Relaxed structures from a DFT study of a Si vacancy near the interface of SiO2 on Si(110)

They can include metastable forms and reference structures, such as a clean host or a free molecule. Learned potentials proposed many of the starting structures, and made any amorphous part.

A periodic cell (H12O146Si303, charge -1, net moment 1 μB), relaxed in HSE06:
461
Lattice="10.8886 11.5491 0 -10.8886 11.5491 0 -0.1241 0.8352 31.0585" pbc="T T T"
Si 1.522 4.111 0.557
Si 1.517 15.666 0.556
Si -2.933 6.105 0.667
Si 2.859 6.068 0.702
Si 1.43 7.918 0.709
Si -8.158 9.888 0.75
Si -9.382 11.882 0.652
Si 1.498 11.884 0.669
Si -2.957 13.74 0.662
Si 7.923 13.734 0.671
Si 2.866 17.616 0.702
Si -2.935 17.662 0.66
Si 1.44 19.47 0.704
Si 2.714 9.888 0.765
Si -2.833 9.955 0.833
Si 8.052 9.954 0.829
Si -7.979 13.768 0.801
Si 2.901 13.771 0.807
Si -4.206 8.058 0.883
Si 6.673 8.061 0.884
Si -4.263 11.795 0.868
Si 6.616 11.789 0.873
Si -4.216 15.711 0.871
Si 6.669 15.707 0.886
Si 0.018 15.701 2.449
Si 0.007 0.322 2.52
Si -1.39 2.223 2.47
Si 0.024 4.14 2.455
Si -1.378 6.061 2.479
Si 0.001 11.879 2.544
Si -1.39 13.784 2.465
Si -1.382 17.628 2.473
Si -0.018 7.983 2.581
Si -1.354 9.937 2.645
Si -0.009 19.539 2.574
Si -1.356 21.484 2.638
Si 4.06 6.068 2.72
Si -6.887 9.91 2.729
Si 4.07 17.616 2.72
Si -5.505 8.017 2.802
Si 5.365 8.025 2.801
Si 3.977 9.913 2.751
Si -5.537 11.826 2.8
Si 5.332 11.825 2.8
Si -6.828 13.783 2.814
Si 4.045 13.782 2.825
Si -5.492 15.703 2.799
Si 5.395 15.693 2.816
Si 1.287 4.151 4.49
Si -2.71 6.062 4.486
Si -9.59 11.857 4.524
Si -2.707 13.789 4.475
Si 8.172 13.769 4.48
Si 1.278 15.713 4.482
Si -2.721 17.639 4.479
Si 1.304 19.549 4.548
Si 2.643 6.076 4.576
Si -4.058 7.998 4.623
Si 1.284 7.993 4.56
Si 6.793 8.017 4.635
Si -8.24 9.93 4.612
Si -2.705 9.929 4.587
Si 2.606 9.937 4.628
Si 8.166 9.931 4.574
Si 6.799 11.846 4.61
Si -4.059 11.857 4.604
Si 1.266 11.869 4.571
Si -8.248 13.781 4.637
Si 2.616 13.788 4.644
Si -4.058 15.708 4.606
Si 6.821 15.691 4.634
Si 2.651 17.623 4.571
Si -1.39 2.218 6.435
Si -0.039 4.148 6.439
Si -1.393 6.072 6.448
Si -0.044 15.707 6.424
Si -1.396 17.632 6.431
Si -0.032 0.298 6.466
Si 4.052 6.075 6.47
Si -5.464 7.996 6.51
Si -0.042 7.996 6.501
Si 5.367 8.035 6.528
Si -6.801 9.946 6.492
Si -1.387 9.93 6.528
Si -5.416 11.876 6.525
Si -0.079 11.886 6.521
Si 5.389 11.859 6.506
Si -6.813 13.782 6.5
Si -1.426 13.805 6.461
Si 4.009 13.773 6.535
Si -5.452 15.709 6.491
Si 5.404 15.689 6.517
Si 4.05 17.621 6.474
Si -0.036 19.547 6.477
Si -1.385 21.473 6.497
Si 3.967 9.971 6.552
Si 1.348 4.145 8.359
Si -2.765 6.071 8.37
Si 2.715 6.069 8.4
Si -4.115 8.003 8.434
Si 1.34 8 8.416
Si 6.758 8.005 8.419
Si -8.165 9.922 8.406
Si -2.761 9.937 8.436
Si 8.122 9.924 8.401
Si -9.53 11.846 8.377
Si 6.76 11.846 8.412
Si -4.018 11.936 8.435
Si -8.17 13.771 8.41
Si 2.626 13.787 8.445
Si 8.127 13.767 8.36
Si -4.074 15.68 8.377
Si 1.281 15.717 8.381
Si 6.767 15.691 8.422
Si -2.768 17.639 8.352
Si 2.684 17.611 8.387
Si 1.358 19.553 8.381
Si 2.568 10.014 8.497
Si -2.592 13.866 8.509
Si 1.112 11.974 8.568
Si -0.228 15.527 10.181
Si -1.345 17.596 10.228
Si -1.379 2.206 10.269
Si -0.025 4.138 10.274
Si 4.1 6.031 10.312
Si -1.386 6.066 10.281
Si -0.021 7.992 10.332
Si 5.407 7.988 10.343
Si -6.804 9.91 10.332
Si 4.029 9.912 10.348
Si -10.906 11.83 10.291
Si -5.422 11.823 10.315
Si 5.396 11.83 10.327
Si -6.793 13.745 10.317
Si 4.024 13.75 10.335
Si -5.405 15.653 10.301
Si 5.398 15.669 10.331
Si 4.045 17.599 10.307
Si -0.011 19.533 10.292
Si -1.372 21.453 10.296
Si -5.474 7.966 10.353
Si -1.399 9.914 10.359
Si -0.384 12.043 10.581
Si -2.342 13.458 11.907
Si -3.854 15.486 12.07
Si 1.238 15.653 12.084
Si -2.705 17.557 12.14
Si 1.35 4.119 12.19
Si -2.744 6.017 12.202
Si 2.725 6.034 12.211
Si 6.803 7.942 12.247
Si 8.164 9.869 12.217
Si -9.541 11.807 12.216
Si -4.011 11.778 12.196
Si 6.79 11.785 12.219
Si -8.185 13.735 12.208
Si 2.631 13.749 12.227
Si 8.141 13.72 12.186
Si 6.783 15.646 12.229
Si 2.655 17.559 12.195
Si 1.346 19.518 12.226
Si -4.119 7.922 12.285
Si 1.352 7.957 12.252
Si -2.749 9.809 12.259
Si -8.174 9.891 12.251
Si 2.672 9.903 12.267
Si 1.279 11.816 12.262
Si -1.316 13.678 14.031
Si -5.326 15.569 14.007
Si -1.356 2.17 14.077
Si -0.011 4.099 14.107
Si -1.376 6.032 14.11
Si 4.177 5.991 14.06
Si -5.413 11.805 14.102
Si 5.414 11.804 14.126
Si -6.764 13.709 14.076
Si 4.056 13.714 14.098
Si -0.013 15.637 14.071
Si 5.4 15.64 14.132
Si -1.372 17.579 14.076
Si 4.056 17.584 14.102
Si -1.379 21.417 14.149
Si -0.01 23.344 14.139
Si -0.002 7.942 14.183
Si -5.487 7.952 14.201
Si 5.434 7.967 14.175
Si -6.818 9.891 14.188
Si -1.372 9.854 14.176
Si 4.043 9.879 14.199
Si 0.015 11.77 14.227
Si -0.01 19.502 14.159
Si 1.496 4.075 15.921
Si 1.467 15.626 15.909
Si -2.799 17.579 15.94
Si -2.81 6.029 15.968
Si 2.785 6.012 15.965
Si -2.802 9.866 16.047
Si 8.081 9.884 16.027
Si -4.076 11.826 16.026
Si 6.786 11.831 16.031
Si -8.072 13.691 16.016
Si -2.649 13.717 15.958
Si 8.213 13.726 16.001
Si -4.066 15.606 15.986
Si 6.793 15.62 16.022
Si 2.718 17.586 16.011
Si 1.349 7.916 16.122
Si -8.196 9.881 16.139
Si -9.532 11.831 16.065
Si 1.37 11.807 16.134
Si 2.787 13.692 16.053
Si 1.315 19.498 16.121
Si -4.187 7.956 16.181
Si 6.713 7.961 16.168
Si 2.701 9.857 16.164
Si 0.197 4.17 17.812
Si -1.364 5.915 17.772
Si 0.189 15.722 17.808
Si -1.37 17.468 17.758
Si -1.236 2.312 17.887
Si 4.063 5.941 17.926
Si -1.451 9.937 17.94
Si -1.229 13.856 17.871
Si -5.397 15.625 17.942
Si 4.042 17.499 17.944
Si -1.459 21.505 17.922
Si -0.177 7.933 17.968
Si -5.404 11.766 17.966
Si -0.029 11.799 18.031
Si 5.467 11.771 17.98
Si -6.733 13.703 17.963
Si 4.143 13.712 17.988
Si 5.482 15.635 17.98
Si -0.203 19.498 17.963
Si -0.024 23.358 17.994
Si -5.61 7.913 18.148
Si 5.291 7.91 18.145
Si -6.891 9.961 18.136
Si 4 9.949 18.153
O -2.255 5.489 19.102
H -7.638 13.724 19.149
O -2.269 14.289 19.082
O 8.636 14.293 19.116
O -2.27 17.04 19.081
H 3.245 13.722 19.18
O 0.998 4.309 19.262
O 3.122 5.861 19.271
O -2.315 10.069 19.348
O 8.568 10.106 19.329
O -4.433 11.665 19.295
O 6.439 11.683 19.309
O -4.484 15.652 19.324
O 1.007 15.867 19.25
O 3.123 17.432 19.305
O -10.024 11.6 19.365
O 0.84 11.598 19.417
O 6.409 15.661 19.351
O -7.749 10.299 19.52
O 3.122 10.286 19.524
O -4.817 7.647 19.589
O 6.082 7.641 19.586
Si -2.899 4.12 19.679
Si -2.905 15.665 19.656
Si 1.917 5.292 20.167
Si -3.434 10.819 20.233
Si 7.45 10.834 20.231
Si 1.905 16.85 20.176
Si 0.293 19.455 20.244
Si 0.305 7.893 20.253
Si 1.762 10.645 20.346
Si -9.121 10.655 20.322
O 1.077 6.545 20.738
O 1.068 9.241 20.729
O 1.049 18.099 20.733
O 1.074 20.799 20.702
H -1.016 7.894 20.908
H -1.023 19.476 20.909
Si -4.777 8.167 21.111
Si 6.118 8.168 21.106
O -4.206 9.677 21.078
O 6.692 9.677 21.069
O -2.585 4.112 21.239
O -2.582 15.658 21.216
O -2.802 11.868 21.288
O 8.083 11.878 21.29
O 2.487 4.481 21.431
O 2.468 16.038 21.443
O -8.97 11.445 21.716
O 1.939 11.431 21.738
O -6.252 8.219 21.791
O 4.642 8.225 21.786
O -3.912 7.19 22.092
O -3.908 18.74 22.087
O -5.959 15.483 22.327
O 4.922 15.491 22.336
O -7.835 13.626 22.353
O 3.053 13.632 22.354
Si -7.554 15.207 22.499
Si 3.326 15.215 22.505
Si -2.175 4.582 22.705
Si -2.171 16.128 22.683
O -1.713 6.14 22.794
Si -3.196 12.356 22.777
Si 7.688 12.361 22.78
O -4.289 13.536 22.777
O 6.593 13.539 22.783
O -1.71 17.686 22.778
Si -8.844 12.505 22.926
Si 2.053 12.507 22.934
O -0.95 3.697 23.245
O -0.949 15.24 23.225
Si -2.793 7.249 23.28
Si -2.787 18.797 23.271
O 0.675 1.665 23.422
Si -6.437 8.332 23.394
Si 4.456 8.336 23.39
O -2.471 8.84 23.445
O 0.678 13.212 23.422
Si -4.82 14.941 23.353
Si 6.061 14.943 23.36
O -2.465 20.389 23.439
O -3.881 11.135 23.548
O 7.008 11.134 23.545
O -3.542 15.916 23.539
O -3.549 4.367 23.556
O -1.878 12.801 23.568
O 9.006 12.806 23.572
O -7.667 9.287 23.761
O 3.232 9.299 23.76
Si -0.705 2.272 23.973
O 2.93 4.034 24.03
O 4.094 6.872 23.998
O -5.059 8.896 24.042
O 5.837 8.892 24.039
Si -0.703 13.822 23.965
O 2.921 15.584 24.038
O 4.099 18.415 24.003
Si -3.655 9.693 24.19
Si 7.239 9.691 24.185
O -8.232 11.765 24.233
O 2.665 11.777 24.247
H 0.408 9.168 24.602
O 0.804 10.038 24.62
H 0.393 20.715 24.627
O 0.796 21.582 24.623
O -3.051 6.83 24.845
Si -8.499 10.255 24.754
Si 2.397 10.262 24.755
O -5.552 14.817 24.802
O 5.327 14.814 24.808
O -3.045 18.377 24.835
Si -7 15.339 25.321
Si 3.881 15.337 25.327
Si 3.596 6.697 25.532
Si 3.596 18.244 25.536
O -0.791 2.527 25.579
O -0.79 14.084 25.57
O 1.996 6.963 25.655
O -3.277 9.926 25.741
O 7.618 9.924 25.736
O 1.996 18.511 25.651
O -0.602 7.152 25.942
O -0.602 18.707 25.939
O -1.822 4.879 26.146
O 3.991 5.225 26.069
Si -2.081 6.472 26.095
O -1.818 16.433 26.143
O 3.986 16.772 26.076
Si -2.08 18.025 26.09
O -8.002 10.022 26.282
O 2.89 10.023 26.284
H -4.204 12.254 26.262
H 6.685 12.251 26.255
O -7.629 14.23 26.295
O 3.251 14.228 26.301
O -6.526 7.831 26.376
O 4.364 7.831 26.373
Si 0.804 7.042 26.742
Si 0.805 18.591 26.739
Si -1.425 3.437 26.76
Si -4.099 10.887 26.77
Si 6.793 10.885 26.764
Si -1.423 14.99 26.754
O -5.556 10.258 26.956
O 5.338 10.253 26.955
Si -6.801 9.27 27.064
Si 4.09 9.269 27.063
O -2.762 7.038 27.443
O -2.75 14.362 27.446
O -2.768 18.593 27.434
O 8.137 14.357 27.455
O -9.495 12.854 27.608
O 1.387 12.855 27.622
O 0.886 5.769 27.701
O 1.008 8.311 27.704
Si -8.223 13.835 27.732
Si 2.66 13.835 27.74
O 0.885 17.318 27.696
O 1.01 19.86 27.7
O -0.391 3.589 27.997
O -0.39 15.139 27.992
O -3.384 10.883 28.215
O 7.51 10.884 28.209
O -1.006 12.032 28.391
O 9.888 12.032 28.385
O 2.193 3.639 28.489
O -1.193 9.436 28.537
O 2.191 15.19 28.496
O -1.189 20.986 28.54
Si 0.81 4.463 28.619
O -7.014 8.905 28.627
O 3.871 8.905 28.626
O -7.12 13.059 28.626
O 3.765 13.059 28.631
Si 0.808 16.015 28.619
O -3.505 4.966 28.74
O -3.501 16.521 28.733
Si -3.475 6.562 28.808
Si -10.324 12.123 28.782
Si 0.557 12.124 28.795
Si -3.427 14.926 28.808
Si 7.458 14.921 28.816
Si -3.478 18.117 28.801
O -4.984 7.146 28.885
Si 0.368 9.187 28.884
Si -1.951 10.817 28.908
Si 8.941 10.819 28.904
O -4.95 14.418 28.894
O 5.936 14.415 28.903
O -4.99 18.696 28.882
Si 0.373 20.736 28.88
O 1.133 22.164 28.941
O 1.126 10.616 28.951
Si -6.13 8.005 29.649
Si 4.755 8.005 29.648
Si -6.081 13.632 29.721
Si 4.803 13.629 29.728
O -2.606 6.999 30.115
O -2.581 14.494 30.129
O 8.303 14.489 30.139
O -2.61 18.561 30.107
O 0.578 4.854 30.169
O -10.191 12.877 30.207
O 0.685 12.874 30.224
O 0.575 16.411 30.166
O 0.488 8.519 30.344
O 0.499 20.069 30.34
O 3.746 7.024 30.449
O 3.751 18.571 30.447
O -2.073 10.899 30.508
O 8.81 10.905 30.503
O -5.365 12.473 30.584
O 5.518 12.467 30.588
O -5.374 9.002 30.665
O 5.509 9.005 30.662
H -7.346 10.727 30.662
H 3.54 10.725 30.688
O -6.901 14.6 30.72
O 3.984 14.595 30.73
H -5.293 16.599 30.793
H 5.585 16.593 30.814

A periodic cell (H12O146Si303, charge -2), relaxed in HSE06:
461
Lattice="10.8886 11.5491 0 -10.8886 11.5491 0 -0.1241 0.8352 31.0585" pbc="T T T"
Si 1.553 4.092 0.576
Si 1.542 15.648 0.559
Si 2.902 6.042 0.731
Si -2.899 6.094 0.671
Si 1.475 7.896 0.723
Si -9.341 11.867 0.678
Si 1.522 11.868 0.661
Si -2.921 13.725 0.729
Si 7.96 13.72 0.674
Si 2.89 17.601 0.708
Si -2.893 17.65 0.679
Si 1.472 19.459 0.724
Si -8.118 9.875 0.784
Si 2.749 9.872 0.756
Si 8.085 9.943 0.837
Si -7.945 13.757 0.838
Si 2.928 13.753 0.799
Si -4.178 8.045 0.892
Si 6.71 8.044 0.888
Si -2.8 9.938 0.851
Si -4.229 11.781 0.919
Si 6.647 11.776 0.868
Si -4.17 15.698 0.934
Si 6.706 15.694 0.888
Si 0.051 0.305 2.544
Si -1.35 2.206 2.476
Si 0.065 4.121 2.477
Si -1.339 6.043 2.482
Si 0.031 11.856 2.527
Si 0.05 15.669 2.456
Si -1.336 17.602 2.491
Si 0.032 7.954 2.597
Si -1.365 13.757 2.566
Si 0.032 19.523 2.599
Si -1.317 21.468 2.645
Si -1.314 9.908 2.657
Si 4.02 9.881 2.733
Si 4.096 17.601 2.723
Si 4.114 6.027 2.75
Si -5.476 8.001 2.81
Si 5.409 7.993 2.805
Si -6.844 9.904 2.765
Si 5.363 11.804 2.792
Si -6.785 13.765 2.85
Si 4.076 13.764 2.814
Si 5.422 15.678 2.811
Si -5.485 11.817 2.865
Si -5.426 15.669 2.879
Si 1.337 4.123 4.516
Si -2.68 6.048 4.482
Si 1.31 11.83 4.524
Si 8.202 13.75 4.475
Si 1.302 15.688 4.484
Si -2.669 17.59 4.499
Si 2.723 6.024 4.627
Si 1.345 7.946 4.577
Si -4.029 7.982 4.629
Si 6.857 7.966 4.624
Si -2.675 9.911 4.596
Si 2.652 9.9 4.605
Si 8.201 9.903 4.574
Si -9.543 11.844 4.554
Si 6.837 11.823 4.598
Si 2.644 13.761 4.626
Si 6.856 15.677 4.623
Si 2.671 17.599 4.572
Si 1.346 19.541 4.578
Si -8.181 9.927 4.661
Si -4.008 11.851 4.681
Si -8.185 13.761 4.687
Si -2.608 13.752 4.67
Si -3.992 15.653 4.702
Si -1.37 2.199 6.436
Si -0.019 4.129 6.445
Si -1.37 6.054 6.445
Si -0.022 15.651 6.424
Si -0.014 0.279 6.477
Si 4.157 5.987 6.533
Si -5.448 7.977 6.509
Si -0.023 7.98 6.49
Si 5.439 7.971 6.507
Si -1.359 9.918 6.528
Si 4.067 9.894 6.485
Si 5.426 11.83 6.486
Si -0.017 11.856 6.458
Si 4.056 13.756 6.503
Si 5.434 15.676 6.497
Si -1.369 17.586 6.464
Si 4.069 17.604 6.468
Si -0.023 19.513 6.489
Si -1.362 21.449 6.505
Si -6.73 9.962 6.551
Si -6.739 13.757 6.563
Si -5.293 11.889 6.656
Si -5.288 15.619 6.665
Si -1.372 13.752 6.757
Si 1.36 4.122 8.366
Si -2.756 6.05 8.361
Si 2.719 6.049 8.394
Si -4.111 7.972 8.428
Si 1.36 7.969 8.393
Si 6.776 7.979 8.426
Si -8.167 9.899 8.417
Si -2.767 9.898 8.424
Si 2.706 9.904 8.405
Si 8.132 9.902 8.402
Si -9.522 11.83 8.391
Si 1.327 11.808 8.378
Si 6.775 11.827 8.404
Si 8.136 13.749 8.354
Si -8.158 13.752 8.431
Si 2.668 13.752 8.394
Si 1.32 15.694 8.35
Si 6.779 15.674 8.411
Si -2.77 17.602 8.379
Si 2.704 17.595 8.382
Si 1.36 19.528 8.393
Si -3.868 11.976 8.609
Si -3.867 15.526 8.612
Si -2.104 13.753 9.368
Si -0.269 11.971 10.113
Si -0.274 15.53 10.085
Si -1.383 2.198 10.27
Si -0.028 4.126 10.274
Si -1.384 6.051 10.271
Si 4.055 6.053 10.32
Si -5.481 7.969 10.346
Si -0.019 7.968 10.309
Si 5.407 7.982 10.345
Si -6.835 9.896 10.348
Si -1.362 9.892 10.287
Si 4.045 9.899 10.332
Si -10.912 11.823 10.299
Si -5.465 11.799 10.329
Si 5.397 11.828 10.311
Si -6.802 13.749 10.343
Si 4.029 13.749 10.304
Si -5.464 15.699 10.332
Si 5.397 15.668 10.314
Si -1.372 17.609 10.252
Si 4.047 17.599 10.304
Si -0.02 19.529 10.308
Si -1.379 21.45 10.304
Si -2.792 13.745 11.87
Si 1.175 15.629 12.032
Si 1.177 11.861 12.063
Si 1.327 4.131 12.2
Si -2.76 6.054 12.184
Si 2.684 6.061 12.224
Si 1.323 7.98 12.24
Si -2.75 9.909 12.196
Si 8.14 9.896 12.218
Si 2.609 9.954 12.202
Si -9.561 11.813 12.23
Si -4.123 11.831 12.236
Si 6.772 11.812 12.213
Si -8.211 13.746 12.224
Si 2.591 13.745 12.163
Si 8.126 13.744 12.181
Si -4.125 15.656 12.24
Si 6.771 15.675 12.216
Si 2.607 17.546 12.159
Si -2.764 17.59 12.163
Si 1.322 19.52 12.239
Si -4.11 7.99 12.26
Si 6.777 7.977 12.259
Si -8.203 9.889 12.265
Si -1.451 13.74 13.871
Si -0.079 15.649 14.023
Si -1.381 2.19 14.077
Si -0.043 4.125 14.11
Si -1.405 6.06 14.098
Si 4.064 6.07 14.124
Si -1.418 9.896 14.129
Si -5.488 11.815 14.141
Si -0.076 11.839 14.06
Si 5.374 11.83 14.107
Si -6.831 13.731 14.118
Si 4.006 13.731 14.054
Si -5.498 15.667 14.143
Si 5.363 15.653 14.103
Si -1.418 17.601 14.077
Si 4.019 17.596 14.068
Si -0.039 23.361 14.147
Si -5.514 7.972 14.169
Si -0.047 7.983 14.162
Si 5.373 8.013 14.169
Si -6.867 9.899 14.209
Si 3.975 9.924 14.157
Si -0.048 19.514 14.162
Si -1.408 21.436 14.151
Si 1.444 4.106 15.939
Si -2.692 13.75 15.88
Si 1.412 15.645 15.865
Si -2.851 17.605 15.94
Si -2.848 6.046 15.951
Si 2.693 6.071 16.016
Si -2.847 9.897 16.007
Si 8.042 9.905 16.021
Si -4.118 11.859 16.034
Si 1.275 11.859 16.012
Si 6.748 11.854 16.017
Si 2.732 13.713 16.007
Si 8.181 13.746 15.995
Si -4.118 15.635 16.028
Si 6.753 15.635 16.001
Si 2.678 17.601 15.983
Si 1.271 7.968 16.125
Si 2.624 9.912 16.121
Si -9.577 11.844 16.084
Si -8.134 13.713 16.051
Si 1.272 19.509 16.125
Si -4.223 7.975 16.158
Si 6.661 7.992 16.157
Si -8.243 9.888 16.151
Si 0.149 4.194 17.83
Si -1.421 5.93 17.769
Si -1.282 13.882 17.806
Si 0.145 15.742 17.778
Si -1.419 17.488 17.753
Si -1.276 2.327 17.892
Si 4.016 5.965 17.948
Si -1.504 9.964 17.904
Si 4.088 13.726 17.948
Si 4.004 17.515 17.921
Si -1.506 21.518 17.923
Si -0.249 7.96 17.962
Si -5.443 11.793 17.977
Si -0.082 11.827 17.956
Si 5.424 11.791 17.961
Si -6.777 13.728 17.988
Si -5.433 15.649 17.986
Si 5.434 15.646 17.954
Si -0.247 19.511 17.965
Si -0.07 23.367 18.007
Si -5.64 7.929 18.134
Si 5.24 7.94 18.131
Si -6.923 9.976 18.132
Si 3.942 9.983 18.112
O -2.346 14.301 19.005
O -2.323 5.502 19.092
H 3.191 13.741 19.141
O 8.58 14.301 19.111
O -2.316 17.052 19.078
H -7.671 13.737 19.183
O 0.974 15.876 19.219
O 0.959 4.345 19.278
O 3.103 5.879 19.315
O -2.366 10.111 19.311
O 8.512 10.111 19.325
O 0.821 11.629 19.327
O -4.5 11.689 19.328
O 6.381 11.691 19.303
O 6.349 15.66 19.337
O 3.088 17.444 19.287
O -10.067 11.601 19.379
O -4.532 15.68 19.382
O -7.781 10.305 19.52
O 3.085 10.309 19.502
O -4.846 7.658 19.578
O 6.041 7.685 19.572
Si -2.938 15.667 19.644
Si -2.959 4.127 19.666
Si 1.876 5.324 20.19
Si 0.252 7.927 20.24
Si -3.471 10.839 20.226
Si 7.399 10.848 20.224
Si 1.872 16.852 20.152
Si 0.26 19.458 20.241
Si -9.152 10.654 20.322
Si 1.713 10.684 20.293
O 1.037 6.589 20.739
O 1.008 9.289 20.689
O 1.014 18.095 20.722
O 1.05 20.796 20.707
H -1.059 7.928 20.914
H -1.05 19.483 20.916
Si -4.791 8.174 21.101
Si 6.088 8.184 21.1
O -4.213 9.681 21.076
O 6.65 9.697 21.081
O -2.64 4.12 21.228
O -2.534 15.617 21.19
O -2.818 11.878 21.281
O 8.042 11.893 21.28
O 2.441 16.034 21.418
O 2.426 4.514 21.468
O -8.988 11.438 21.72
O 1.878 11.472 21.69
O -6.262 8.231 21.791
O 4.617 8.222 21.791
O -3.925 7.197 22.085
O -3.929 18.752 22.074
O -7.875 13.639 22.341
O -6 15.49 22.318
O 4.897 15.499 22.324
O 3.031 13.637 22.353
Si -7.594 15.219 22.506
Si 3.3 15.222 22.489
Si -2.205 4.583 22.688
Si -2.177 16.127 22.658
O -1.729 17.689 22.744
O -1.729 6.136 22.774
Si -3.216 12.367 22.767
Si 7.659 12.365 22.775
O -4.315 13.541 22.755
O 6.565 13.544 22.783
Si -8.867 12.506 22.921
Si 2.022 12.51 22.915
O -0.983 3.69 23.221
Si -2.799 7.254 23.268
Si -4.844 14.949 23.325
O -0.965 15.258 23.251
Si -2.802 18.795 23.257
O 0.646 1.657 23.41
Si -6.438 8.342 23.394
Si 4.442 8.328 23.394
O -2.475 8.845 23.429
O 0.657 13.217 23.425
Si 6.036 14.953 23.35
O -2.483 20.387 23.43
O -3.891 11.144 23.545
O 6.986 11.135 23.543
O -3.569 15.931 23.484
O -3.574 4.375 23.551
O -1.903 12.822 23.562
O 8.978 12.805 23.57
O -7.661 9.303 23.768
O 3.211 9.278 23.768
Si -0.729 2.272 23.96
O 4.097 6.86 24.002
O -5.056 8.899 24.043
O 5.821 8.892 24.042
Si -0.722 13.83 23.972
O 2.898 15.598 24.023
O 4.096 18.425 23.999
O 2.916 4.02 24.052
Si -3.654 9.7 24.18
Si 7.225 9.692 24.179
O -8.247 11.778 24.233
O 2.643 11.758 24.212
H 0.415 20.704 24.633
O 0.802 21.579 24.644
H 0.394 9.162 24.696
O 0.797 10.029 24.661
O -3.033 6.835 24.838
Si -8.494 10.267 24.764
Si 2.392 10.255 24.763
O -5.548 14.823 24.786
O 5.303 14.825 24.797
O -3.034 18.365 24.826
Si -6.991 15.33 25.328
Si 3.857 15.345 25.314
Si 3.605 6.687 25.538
Si 3.589 18.253 25.53
O -0.79 2.532 25.565
O -0.802 14.069 25.58
O 1.99 18.529 25.64
O 2.004 6.943 25.662
O -3.26 9.928 25.728
O 7.617 9.924 25.727
O -0.587 7.152 25.95
O -0.601 18.686 25.953
O -1.806 4.881 26.147
O 4.004 5.216 26.076
Si -2.068 6.474 26.092
O 3.965 16.777 26.068
Si -2.082 18.008 26.091
O -1.832 16.414 26.151
O -7.984 10.037 26.289
O 2.918 10.033 26.285
H 6.678 12.244 26.257
H -4.174 12.252 26.285
O -7.588 14.215 26.314
O 3.235 14.228 26.283
O -6.528 7.833 26.375
O 4.37 7.827 26.373
Si 0.811 18.584 26.744
Si -1.406 3.438 26.759
Si 0.818 7.032 26.754
Si -4.074 10.877 26.774
Si 6.807 10.881 26.769
Si -1.418 14.979 26.772
O -5.534 10.252 26.95
O 5.361 10.236 26.985
Si -6.786 9.273 27.068
Si 4.104 9.261 27.074
O -2.753 7.039 27.438
O -2.769 18.573 27.437
O -2.722 14.341 27.497
O 8.162 14.353 27.455
O -9.453 12.847 27.63
O 1.411 12.835 27.616
O 0.896 5.77 27.724
O 1.033 8.309 27.702
Si 2.678 13.822 27.733
O 0.923 17.302 27.686
O 1.022 19.845 27.714
Si -8.183 13.83 27.756
O -0.36 3.582 27.987
O -0.365 15.137 27.99
O -3.356 10.848 28.216
O 7.548 10.892 28.199
O -0.981 12.006 28.388
O 9.928 12.029 28.399
O 2.223 3.641 28.492
O 2.213 15.171 28.499
O -1.163 20.983 28.547
Si 0.834 4.453 28.631
O -6.988 8.906 28.632
O 3.888 8.881 28.634
O -1.164 9.412 28.565
O 3.801 13.051 28.606
Si 0.836 16.006 28.619
O -3.472 4.962 28.735
O -7.08 13.06 28.655
Si -3.456 6.559 28.808
Si -10.285 12.113 28.802
Si 0.582 12.105 28.793
Si 7.485 14.917 28.818
O -3.466 16.502 28.766
Si -3.458 18.099 28.818
O -4.969 7.133 28.881
Si 0.401 9.169 28.899
Si -1.926 10.795 28.919
Si 8.972 10.819 28.909
O 5.962 14.413 28.896
Si -3.384 14.909 28.867
O -4.973 18.669 28.891
Si 0.397 20.728 28.896
O 1.165 22.152 28.948
O 1.154 10.6 28.958
O -4.903 14.396 28.952
Si -6.107 7.997 29.653
Si 4.78 7.988 29.66
Si 4.831 13.618 29.716
Si -6.049 13.621 29.767
O -2.586 6.997 30.112
O 8.332 14.482 30.137
O -2.585 18.55 30.116
O 0.607 4.828 30.185
O -10.149 12.862 30.228
O 0.714 12.865 30.212
O -2.534 14.491 30.19
O 0.603 16.408 30.163
O 0.539 8.489 30.351
O 3.769 18.564 30.446
O 0.522 20.07 30.358
O 3.78 7.008 30.47
O -2.056 10.897 30.514
O 8.835 10.901 30.505
O -5.35 12.462 30.644
O 5.555 12.459 30.573
O -5.341 8.986 30.666
O 5.55 8.99 30.66
H -7.308 10.711 30.694
H 3.56 10.71 30.666
O -6.877 14.6 30.746
O 4.005 14.578 30.715
H 5.629 16.574 30.808
H -5.269 16.578 30.873
